Relaxed structures from a DFT study of a neutral Ge atom on Si's site in clean Si(001)-2×1

They can include metastable forms and reference structures, such as a clean host or a free molecule. Learned potentials proposed many of the starting structures, and made any amorphous part.

A slab (GeH32Si223), relaxed in r2SCAN+rVV10 with the first 64 atoms held:
256
Lattice="15.3748 0 0 0 15.3748 0 0 0 32.5" pbc="T T F"
H 1.133 1.922 6
H 2.711 1.922 6
H 4.977 1.922 6
H 6.554 1.922 6
H 8.82 1.922 6
H 10.398 1.922 6
H 12.664 1.922 6
H 14.242 1.922 6
H 1.133 5.766 6
H 2.711 5.766 6
H 4.977 5.766 6
H 6.554 5.766 6
H 8.82 5.766 6
H 10.398 5.766 6
H 12.664 5.766 6
H 14.242 5.766 6
H 1.133 9.609 6
H 2.711 9.609 6
H 4.977 9.609 6
H 6.554 9.609 6
H 8.82 9.609 6
H 10.398 9.609 6
H 12.664 9.609 6
H 14.242 9.609 6
H 1.133 13.453 6
H 2.711 13.453 6
H 4.977 13.453 6
H 6.554 13.453 6
H 8.82 13.453 6
H 10.398 13.453 6
H 12.664 13.453 6
H 14.242 13.453 6
Si 0 1.922 6.968
Si 3.844 1.922 6.968
Si 7.687 1.922 6.968
Si 11.531 1.922 6.968
Si 0 5.766 6.968
Si 3.844 5.766 6.968
Si 7.687 5.766 6.968
Si 11.531 5.766 6.968
Si 0 9.609 6.968
Si 3.844 9.609 6.968
Si 7.687 9.609 6.968
Si 11.531 9.609 6.968
Si 0 13.453 6.968
Si 3.844 13.453 6.968
Si 7.687 13.453 6.968
Si 11.531 13.453 6.968
Si 0 0 8.327
Si 3.844 0 8.327
Si 7.687 0 8.327
Si 11.531 0 8.327
Si 0 3.844 8.327
Si 3.844 3.844 8.327
Si 7.687 3.844 8.327
Si 11.531 3.844 8.327
Si 0 7.687 8.327
Si 3.844 7.687 8.327
Si 7.687 7.687 8.327
Si 11.531 7.687 8.327
Si 0 11.531 8.327
Si 3.844 11.531 8.327
Si 7.687 11.531 8.327
Si 11.531 11.531 8.327
Si 1.922 0 9.681
Si 5.766 0 9.688
Si 9.61 0 9.68
Si 13.453 0 9.688
Si 1.922 3.844 9.681
Si 5.765 3.844 9.688
Si 9.609 3.844 9.68
Si 13.453 3.844 9.688
Si 1.922 7.687 9.68
Si 5.766 7.687 9.688
Si 9.61 7.687 9.68
Si 13.453 7.687 9.688
Si 1.922 11.531 9.681
Si 5.765 11.531 9.688
Si 9.609 11.531 9.68
Si 13.453 11.531 9.688
Si 1.922 1.922 11.036
Si 5.766 1.922 11.049
Si 9.609 1.922 11.036
Si 13.453 1.922 11.049
Si 1.922 5.766 11.036
Si 5.766 5.766 11.05
Si 9.609 5.766 11.036
Si 13.453 5.766 11.05
Si 1.922 9.609 11.036
Si 5.766 9.609 11.05
Si 9.609 9.609 11.036
Si 13.453 9.609 11.049
Si 1.922 13.453 11.036
Si 5.766 13.453 11.05
Si 9.609 13.453 11.036
Si 13.453 13.453 11.05
Si 0.008 1.922 12.401
Si 3.836 1.923 12.401
Si 7.696 1.921 12.401
Si 11.523 1.923 12.401
Si 0.008 5.766 12.401
Si 3.836 5.766 12.401
Si 7.696 5.766 12.401
Si 11.523 5.766 12.401
Si 0.008 9.608 12.401
Si 3.836 9.61 12.401
Si 7.696 9.609 12.401
Si 11.523 9.61 12.401
Si 0.008 13.453 12.401
Si 3.836 13.453 12.401
Si 7.696 13.453 12.401
Si 11.523 13.453 12.401
Si 0.008 0 13.76
Si 3.828 0 13.76
Si 7.697 0 13.761
Si 11.514 0 13.759
Si 0.017 3.844 13.76
Si 3.835 3.844 13.761
Si 7.705 3.844 13.76
Si 11.522 3.844 13.761
Si 0.008 7.687 13.761
Si 3.827 7.688 13.76
Si 7.696 7.687 13.761
Si 11.514 7.688 13.76
Si 0.017 11.53 13.76
Si 3.835 11.531 13.761
Si 7.705 11.53 13.76
Si 11.522 11.531 13.761
Si 1.917 0 15.144
Si 5.761 0 15.093
Si 9.605 0 15.146
Si 13.447 0 15.092
Si 1.927 3.844 15.146
Si 5.772 3.844 15.092
Si 9.614 3.844 15.147
Si 13.459 3.844 15.093
Si 1.918 7.688 15.146
Si 5.76 7.688 15.093
Si 9.605 7.687 15.147
Si 13.447 7.687 15.092
Si 1.926 11.53 15.146
Si 5.772 11.531 15.092
Si 9.614 11.531 15.147
Si 13.459 11.531 15.093
Si 5.767 1.923 16.441
Si 13.453 1.922 16.44
Si 5.766 5.766 16.441
Si 13.452 5.766 16.441
Si 5.766 9.609 16.441
Si 13.452 9.609 16.441
Si 5.766 13.452 16.44
Si 13.452 13.453 16.44
Si 1.922 1.921 16.514
Si 9.61 1.922 16.516
Si 1.922 5.766 16.517
Si 9.61 5.766 16.518
Si 1.922 9.609 16.517
Si 9.609 9.609 16.517
Si 1.921 13.453 16.514
Si 9.609 13.453 16.516
Si 3.883 1.922 17.835
Si 7.649 1.923 17.838
Si 11.571 1.922 17.837
Si 15.336 1.921 17.836
Si 3.884 5.765 17.837
Si 7.648 5.767 17.838
Si 11.571 5.765 17.839
Si 15.335 5.767 17.837
Si 3.883 9.609 17.838
Si 7.648 9.608 17.839
Si 11.57 9.608 17.839
Si 15.335 9.609 17.837
Si 3.883 13.453 17.834
Si 7.649 13.453 17.838
Si 11.57 13.451 17.837
Si 15.335 13.454 17.835
Si 3.927 0 19.192
Si 7.654 0 19.197
Si 11.616 -0.001 19.193
Si 15.341 0 19.197
Si 3.876 3.843 19.195
Si 7.604 3.845 19.196
Si 11.564 3.844 19.199
Si 15.29 3.844 19.192
Si 3.93 7.687 19.196
Si 7.655 7.687 19.2
Si 11.615 7.687 19.198
Si 15.341 7.688 19.198
Si 3.875 11.533 19.195
Si 7.604 11.53 19.196
Si 11.564 11.53 19.199
Si 15.29 11.532 19.192
Si 1.955 0.002 20.431
Si 9.642 -0.001 20.43
Si 1.889 3.846 20.43
Si 9.578 3.844 20.436
Si 1.955 7.689 20.432
Si 9.641 7.686 20.438
Si 1.888 11.534 20.431
Si 9.578 11.528 20.436
Si 5.794 0 20.668
Si 13.483 0 20.671
Si 5.733 3.841 20.668
Si 13.425 3.843 20.67
Si 5.798 7.688 20.675
Si 13.484 7.688 20.673
Si 5.733 11.533 20.669
Si 13.425 11.532 20.67
Si 1.921 1.924 21.764
Si 9.61 1.919 21.764
Si 1.921 5.767 21.765
Si 9.612 5.765 21.774
Si 1.921 9.612 21.764
Si 9.612 9.607 21.773
Si 1.92 13.455 21.765
Si 9.609 13.453 21.764
Si 5.763 1.92 22.072
Si 13.453 1.922 22.073
Si 5.762 5.761 22.074
Si 13.454 5.763 22.074
Si 5.762 9.614 22.073
Si 13.453 9.612 22.073
Si 5.763 13.454 22.072
Si 13.453 13.453 22.074
Si 3.732 1.814 23.311
Si 11.42 1.818 23.31
Si 0.112 2.027 23.31
Si 7.797 2.022 23.308
Si 7.795 5.625 23.304
Si 0.111 5.655 23.312
Si 3.731 5.871 23.311
Si 11.427 5.879 23.321
Si 3.731 9.504 23.311
Si 11.426 9.499 23.319
Si 0.111 9.716 23.311
Si 7.795 9.748 23.303
Si 0.11 13.343 23.314
Si 7.797 13.352 23.307
Si 3.731 13.561 23.311
Si 11.42 13.561 23.311
Si 8.684 0 24.043
Si 2.849 3.842 24.047
Si 10.535 3.848 24.043
Si 0.991 7.685 24.047
Si 2.847 11.533 24.047
Si 10.534 11.531 24.041
Si 0.993 15.372 24.047
Ge 8.661 7.687 24.129
Si 3.214 0 24.77
Si 10.904 0.002 24.768
Si 0.629 3.841 24.771
Si 8.314 3.829 24.767
Si 3.213 7.688 24.767
Si 10.967 7.689 24.807
Si 0.627 11.529 24.773
Si 8.314 11.546 24.767

A slab (GeH32Si223), relaxed in r2SCAN+rVV10 with the first 64 atoms held:
256
Lattice="15.3748 0 0 0 15.3748 0 0 0 32.5" pbc="T T F"
H 1.133 1.922 6
H 2.711 1.922 6
H 4.977 1.922 6
H 6.554 1.922 6
H 8.82 1.922 6
H 10.398 1.922 6
H 12.664 1.922 6
H 14.242 1.922 6
H 1.133 5.766 6
H 2.711 5.766 6
H 4.977 5.766 6
H 6.554 5.766 6
H 8.82 5.766 6
H 10.398 5.766 6
H 12.664 5.766 6
H 14.242 5.766 6
H 1.133 9.609 6
H 2.711 9.609 6
H 4.977 9.609 6
H 6.554 9.609 6
H 8.82 9.609 6
H 10.398 9.609 6
H 12.664 9.609 6
H 14.242 9.609 6
H 1.133 13.453 6
H 2.711 13.453 6
H 4.977 13.453 6
H 6.554 13.453 6
H 8.82 13.453 6
H 10.398 13.453 6
H 12.664 13.453 6
H 14.242 13.453 6
Si 0 1.922 6.968
Si 3.844 1.922 6.968
Si 7.687 1.922 6.968
Si 11.531 1.922 6.968
Si 0 5.766 6.968
Si 3.844 5.766 6.968
Si 7.687 5.766 6.968
Si 11.531 5.766 6.968
Si 0 9.609 6.968
Si 3.844 9.609 6.968
Si 7.687 9.609 6.968
Si 11.531 9.609 6.968
Si 0 13.453 6.968
Si 3.844 13.453 6.968
Si 7.687 13.453 6.968
Si 11.531 13.453 6.968
Si 0 0 8.327
Si 3.844 0 8.327
Si 7.687 0 8.327
Si 11.531 0 8.327
Si 0 3.844 8.327
Si 3.844 3.844 8.327
Si 7.687 3.844 8.327
Si 11.531 3.844 8.327
Si 0 7.687 8.327
Si 3.844 7.687 8.327
Si 7.687 7.687 8.327
Si 11.531 7.687 8.327
Si 0 11.531 8.327
Si 3.844 11.531 8.327
Si 7.687 11.531 8.327
Si 11.531 11.531 8.327
Si 1.922 0 9.68
Si 5.766 0 9.688
Si 9.609 0 9.68
Si 13.453 0 9.688
Si 1.922 3.843 9.681
Si 5.766 3.844 9.688
Si 9.61 3.844 9.68
Si 13.453 3.844 9.688
Si 1.922 7.687 9.681
Si 5.765 7.687 9.688
Si 9.609 7.687 9.68
Si 13.453 7.687 9.688
Si 1.922 11.531 9.681
Si 5.766 11.531 9.688
Si 9.61 11.531 9.68
Si 13.453 11.531 9.688
Si 1.922 1.921 11.036
Si 5.766 1.922 11.049
Si 9.609 1.922 11.035
Si 13.453 1.922 11.05
Si 1.922 5.766 11.036
Si 5.766 5.766 11.049
Si 9.609 5.766 11.035
Si 13.453 5.766 11.05
Si 1.922 9.609 11.036
Si 5.766 9.609 11.05
Si 9.609 9.609 11.035
Si 13.453 9.609 11.05
Si 1.922 13.453 11.036
Si 5.766 13.453 11.049
Si 9.609 13.453 11.036
Si 13.453 13.453 11.049
Si 0.008 1.922 12.401
Si 3.836 1.921 12.401
Si 7.696 1.922 12.401
Si 11.522 1.922 12.401
Si 0.008 5.765 12.401
Si 3.836 5.766 12.401
Si 7.696 5.765 12.401
Si 11.523 5.766 12.401
Si 0.008 9.609 12.401
Si 3.836 9.609 12.401
Si 7.696 9.609 12.401
Si 11.522 9.609 12.401
Si 0.008 13.453 12.401
Si 3.836 13.454 12.401
Si 7.696 13.452 12.401
Si 11.523 13.454 12.401
Si 0.015 0 13.76
Si 3.837 0 13.762
Si 7.705 0 13.76
Si 11.522 0 13.761
Si 0.008 3.843 13.761
Si 3.827 3.844 13.759
Si 7.696 3.843 13.761
Si 11.514 3.844 13.76
Si 0.017 7.687 13.76
Si 3.836 7.688 13.761
Si 7.705 7.687 13.76
Si 11.522 7.688 13.761
Si 0.008 11.531 13.761
Si 3.827 11.532 13.759
Si 7.697 11.531 13.761
Si 11.514 11.531 13.759
Si 1.926 0 15.144
Si 5.774 0 15.095
Si 9.613 0 15.147
Si 13.457 0 15.095
Si 1.918 3.844 15.145
Si 5.76 3.844 15.092
Si 9.605 3.844 15.147
Si 13.447 3.844 15.092
Si 1.927 7.687 15.145
Si 5.772 7.687 15.093
Si 9.613 7.687 15.147
Si 13.458 7.687 15.092
Si 1.918 11.531 15.145
Si 5.76 11.531 15.092
Si 9.605 11.531 15.146
Si 13.447 11.531 15.092
Si 5.768 1.923 16.442
Si 13.451 1.923 16.442
Si 5.766 5.765 16.441
Si 13.453 5.765 16.44
Si 5.766 9.61 16.44
Si 13.453 9.61 16.44
Si 5.767 13.451 16.442
Si 13.451 13.452 16.442
Si 1.921 1.921 16.514
Si 9.609 1.922 16.517
Si 1.923 5.765 16.515
Si 9.609 5.765 16.517
Si 1.922 9.61 16.515
Si 9.61 9.609 16.517
Si 1.921 13.454 16.514
Si 9.61 13.453 16.517
Si 3.883 1.921 17.835
Si 7.65 1.926 17.841
Si 11.568 1.922 17.841
Si 15.335 1.922 17.835
Si 3.884 5.765 17.837
Si 7.648 5.765 17.839
Si 11.571 5.766 17.838
Si 15.336 5.765 17.835
Si 3.883 9.608 17.836
Si 7.648 9.61 17.838
Si 11.571 9.609 17.838
Si 15.336 9.611 17.835
Si 3.882 13.454 17.835
Si 7.65 13.45 17.84
Si 11.569 13.451 17.841
Si 15.335 13.453 17.836
Si 3.876 0 19.195
Si 7.603 0 19.194
Si 11.564 0 19.199
Si 15.289 0.001 19.193
Si 3.927 3.841 19.192
Si 7.657 3.847 19.205
Si 11.613 3.846 19.199
Si 15.342 3.843 19.194
Si 3.878 7.687 19.197
Si 7.602 7.688 19.194
Si 11.566 7.687 19.197
Si 15.292 7.687 19.19
Si 3.927 11.533 19.192
Si 7.658 11.528 19.203
Si 11.614 11.528 19.2
Si 15.342 11.532 19.196
Si 1.888 0.001 20.43
Si 9.575 0 20.432
Si 1.954 3.843 20.43
Si 9.643 3.853 20.448
Si 1.89 7.687 20.43
Si 9.577 7.688 20.429
Si 1.954 11.532 20.432
Si 9.643 11.522 20.447
Si 5.734 0.001 20.67
Si 13.423 -0.001 20.672
Si 5.793 3.843 20.671
Si 13.485 3.842 20.669
Si 5.735 7.686 20.672
Si 13.427 7.688 20.666
Si 5.793 11.532 20.669
Si 13.485 11.534 20.67
Si 1.922 1.921 21.764
Si 9.607 1.921 21.769
Si 1.922 5.765 21.762
Si 9.604 5.782 21.78
Si 1.923 9.608 21.763
Si 9.603 9.595 21.78
Si 1.923 13.455 21.764
Si 9.606 13.453 21.768
Si 5.763 1.92 22.075
Si 13.455 1.922 22.074
Si 5.765 5.763 22.072
Si 13.46 5.765 22.066
Si 5.766 9.613 22.071
Si 13.459 9.609 22.068
Si 5.765 13.454 22.072
Si 13.454 13.453 22.075
Si 0.113 1.812 23.312
Si 7.795 1.811 23.316
Si 3.73 2.029 23.312
Si 11.422 2.026 23.311
Si 3.732 5.658 23.309
Si 11.434 5.674 23.311
Si 0.114 5.871 23.31
Si 7.788 5.87 23.321
Si 0.113 9.501 23.309
Si 7.789 9.503 23.322
Si 3.733 9.715 23.31
Si 11.433 9.706 23.31
Si 11.42 13.347 23.31
Si 3.731 13.35 23.313
Si 0.112 13.561 23.31
Si 7.796 13.561 23.316
Si 10.537 0 24.049
Si 8.676 3.843 24.03
Si 2.85 7.687 24.046
Si 0.994 11.531 24.043
Si 8.676 11.529 24.038
Si 2.847 0.002 24.055
Si 0.995 3.842 24.05
Si 10.563 7.689 24.076
Si 0.624 -0.001 24.773
Si 8.317 -0.001 24.772
Si 3.216 3.845 24.77
Si 10.895 3.85 24.752
Si 0.629 7.686 24.767
Si 3.213 11.531 24.764
Si 10.898 11.526 24.758
Ge 8.27 7.686 24.922

A slab (GeH32Si223), relaxed in r2SCAN+rVV10 with the first 64 atoms held:
256
Lattice="15.3748 0 0 0 15.3748 0 0 0 32.5" pbc="T T F"
H 1.133 1.922 6
H 2.711 1.922 6
H 4.977 1.922 6
H 6.554 1.922 6
H 8.82 1.922 6
H 10.398 1.922 6
H 12.664 1.922 6
H 14.242 1.922 6
H 1.133 5.766 6
H 2.711 5.766 6
H 4.977 5.766 6
H 6.554 5.766 6
H 8.82 5.766 6
H 10.398 5.766 6
H 12.664 5.766 6
H 14.242 5.766 6
H 1.133 9.609 6
H 2.711 9.609 6
H 4.977 9.609 6
H 6.554 9.609 6
H 8.82 9.609 6
H 10.398 9.609 6
H 12.664 9.609 6
H 14.242 9.609 6
H 1.133 13.453 6
H 2.711 13.453 6
H 4.977 13.453 6
H 6.554 13.453 6
H 8.82 13.453 6
H 10.398 13.453 6
H 12.664 13.453 6
H 14.242 13.453 6
Si 0 1.922 6.968
Si 3.844 1.922 6.968
Si 7.687 1.922 6.968
Si 11.531 1.922 6.968
Si 0 5.766 6.968
Si 3.844 5.766 6.968
Si 7.687 5.766 6.968
Si 11.531 5.766 6.968
Si 0 9.609 6.968
Si 3.844 9.609 6.968
Si 7.687 9.609 6.968
Si 11.531 9.609 6.968
Si 0 13.453 6.968
Si 3.844 13.453 6.968
Si 7.687 13.453 6.968
Si 11.531 13.453 6.968
Si 0 0 8.327
Si 3.844 0 8.327
Si 7.687 0 8.327
Si 11.531 0 8.327
Si 0 3.844 8.327
Si 3.844 3.844 8.327
Si 7.687 3.844 8.327
Si 11.531 3.844 8.327
Si 0 7.687 8.327
Si 3.844 7.687 8.327
Si 7.687 7.687 8.327
Si 11.531 7.687 8.327
Si 0 11.531 8.327
Si 3.844 11.531 8.327
Si 7.687 11.531 8.327
Si 11.531 11.531 8.327
Si 1.922 0 9.681
Si 5.766 0 9.688
Si 9.61 0 9.68
Si 13.453 0 9.688
Si 1.922 3.844 9.68
Si 5.765 3.844 9.688
Si 9.609 3.844 9.68
Si 13.453 3.844 9.688
Si 1.922 7.687 9.68
Si 5.766 7.687 9.688
Si 9.61 7.687 9.68
Si 13.453 7.687 9.688
Si 1.922 11.531 9.681
Si 5.765 11.531 9.688
Si 9.609 11.531 9.68
Si 13.453 11.531 9.688
Si 1.922 1.922 11.036
Si 5.766 1.922 11.05
Si 9.609 1.922 11.036
Si 13.453 1.922 11.05
Si 1.922 5.765 11.036
Si 5.766 5.766 11.05
Si 9.609 5.766 11.036
Si 13.453 5.766 11.05
Si 1.922 9.609 11.036
Si 5.766 9.609 11.05
Si 9.609 9.609 11.036
Si 13.453 9.609 11.05
Si 1.922 13.453 11.035
Si 5.766 13.453 11.05
Si 9.609 13.453 11.035
Si 13.453 13.453 11.049
Si 0.008 1.921 12.401
Si 3.836 1.922 12.401
Si 7.696 1.921 12.401
Si 11.523 1.922 12.401
Si 0.009 5.766 12.401
Si 3.836 5.765 12.401
Si 7.696 5.765 12.402
Si 11.523 5.765 12.401
Si 0.008 9.609 12.401
Si 3.836 9.61 12.401
Si 7.696 9.609 12.402
Si 11.523 9.61 12.401
Si 0.008 13.453 12.4
Si 3.836 13.453 12.402
Si 7.696 13.453 12.401
Si 11.522 13.453 12.401
Si 0.009 -0.001 13.76
Si 3.828 0 13.76
Si 7.696 0 13.761
Si 11.514 0 13.76
Si 0.017 3.843 13.759
Si 3.835 3.844 13.761
Si 7.705 3.843 13.76
Si 11.522 3.844 13.761
Si 0.009 7.687 13.761
Si 3.827 7.688 13.76
Si 7.696 7.687 13.761
Si 11.514 7.688 13.76
Si 0.017 11.531 13.759
Si 3.836 11.531 13.761
Si 7.705 11.531 13.76
Si 11.522 11.532 13.761
Si 1.917 -0.001 15.145
Si 5.761 0 15.093
Si 9.605 0 15.147
Si 13.447 0 15.091
Si 1.926 3.844 15.146
Si 5.772 3.844 15.093
Si 9.614 3.844 15.147
Si 13.459 3.844 15.092
Si 1.918 7.687 15.146
Si 5.76 7.687 15.093
Si 9.605 7.687 15.147
Si 13.447 7.687 15.092
Si 1.926 11.532 15.145
Si 5.772 11.531 15.093
Si 9.613 11.531 15.147
Si 13.459 11.531 15.091
Si 5.767 1.922 16.441
Si 13.453 1.921 16.439
Si 5.766 5.765 16.441
Si 13.452 5.765 16.44
Si 5.766 9.609 16.441
Si 13.453 9.609 16.439
Si 5.767 13.453 16.441
Si 13.453 13.453 16.439
Si 1.921 1.921 16.515
Si 9.609 1.922 16.517
Si 1.922 5.765 16.516
Si 9.609 5.765 16.517
Si 1.92 9.61 16.514
Si 9.609 9.609 16.517
Si 1.923 13.453 16.516
Si 9.609 13.453 16.517
Si 3.882 1.921 17.835
Si 7.648 1.924 17.84
Si 11.572 1.922 17.836
Si 15.335 1.921 17.836
Si 3.883 5.765 17.837
Si 7.648 5.766 17.839
Si 11.571 5.765 17.838
Si 15.335 5.766 17.837
Si 3.881 9.612 17.835
Si 7.648 9.608 17.839
Si 11.571 9.61 17.836
Si 15.334 9.609 17.836
Si 3.885 13.453 17.838
Si 7.649 13.455 17.839
Si 11.571 13.452 17.837
Si 15.337 13.454 17.835
Si 3.931 0.001 19.195
Si 7.656 0.002 19.2
Si 11.618 -0.001 19.193
Si 15.344 -0.001 19.196
Si 3.874 3.841 19.195
Si 7.603 3.846 19.199
Si 11.564 3.842 19.198
Si 15.289 3.843 19.193
Si 3.924 7.69 19.191
Si 7.654 7.686 19.201
Si 11.615 7.688 19.195
Si 15.339 7.688 19.197
Si 3.877 11.531 19.199
Si 7.603 11.531 19.195
Si 11.565 11.53 19.197
Si 15.291 11.532 19.192
Si 1.957 0.001 20.432
Si 9.645 0.002 20.434
Si 1.887 3.844 20.431
Si 9.578 3.843 20.437
Si 1.952 7.69 20.431
Si 9.643 7.686 20.435
Si 1.889 11.533 20.432
Si 9.578 11.529 20.431
Si 5.798 0.004 20.674
Si 5.731 3.84 20.67
Si 13.422 3.842 20.671
Si 5.79 7.693 20.668
Si 13.482 7.687 20.672
Si 5.736 11.531 20.673
Si 13.424 11.531 20.669
Si 13.486 15.372 20.669
Si 1.925 1.923 21.765
Si 9.614 1.922 21.772
Si 1.911 5.767 21.762
Si 9.622 5.765 21.766
Si 1.921 9.611 21.765
Si 9.611 9.609 21.768
Si 1.923 13.454 21.767
Si 9.611 13.452 21.763
Si 5.77 1.924 22.082
Si 13.457 1.918 22.07
Si 5.726 5.768 22.058
Si 13.449 5.764 22.076
Si 5.767 9.61 22.078
Si 13.454 9.61 22.072
Si 5.767 13.454 22.074
Si 13.455 13.451 22.074
Si 3.733 1.817 23.316
Si 11.431 1.809 23.314
Si 0.113 2.024 23.309
Si 7.806 2.024 23.322
Si 0.105 5.656 23.312
Ge 7.767 5.665 23.348
Si 3.713 5.874 23.312
Si 11.421 5.87 23.318
Si 3.731 9.502 23.312
Si 11.424 9.503 23.313
Si 0.111 9.716 23.311
Si 7.802 9.728 23.316
Si 0.112 13.343 23.314
Si 7.801 13.347 23.309
Si 3.734 13.561 23.313
Si 11.422 13.558 23.31
Si 0.989 7.685 24.048
Si 2.849 11.532 24.047
Si 10.534 11.531 24.045
Si 0.997 15.37 24.048
Si 8.688 15.371 24.044
Si 2.841 3.841 24.051
Si 10.549 3.832 24.056
Si 8.698 7.718 24.075
Si 3.217 0 24.771
Si 0.618 3.84 24.769
Si 8.334 3.806 24.818
Si 3.209 7.689 24.772
Si 10.926 7.691 24.78
Si 0.629 11.528 24.773
Si 8.315 11.54 24.774
Si 10.908 15.37 24.771
